Relaxed crystal structures

MnPO4 (Cmcm), relaxed in r2SCAN+U:
{"group": "Cmcm", "cell": {"a": 5.266, "b": 7.681, "c": 6.429}, "sites": [["Mn", "4a", 0, 0, 0], ["P", "4c", 0, 0.3474, 0.25], ["O", "8f", 0, 0.238, 0.0517], ["O", "8g", 0.2408, 0.4639, 0.25]]}

MnP2O7 (Cmcm), relaxed in r2SCAN+U:
{"group": "Cmcm", "cell": {"a": 5.157, "b": 8.183, "c": 11.444}, "sites": [["Mn", "4a", 0, 0, 0], ["P", "8f", 0, 0.3596, 0.1223], ["O", "8f", 0, 0.2216, 0.0354], ["O", "4c", 0, 0.2821, 0.25], ["O", "16h", 0.2567, 0.9648, 0.115]]}

MnO2 (Pnma), relaxed in r2SCAN+U:
{"group": "Pbnm", "cell": {"a": 4.545, "b": 19.144, "c": 2.867}, "sites": [["Mn", "4c", 0.0183, 0.0648, 0.75], ["Mn", "4c", 0.0613, 0.1946, 0.25], ["O", "4c", 0.2136, 0.0182, 0.25], ["O", "4c", 0.8259, 0.1116, 0.25], ["O", "4c", 0.2515, 0.1472, 0.75], ["O", "4c", 0.8516, 0.2348, 0.75]]}
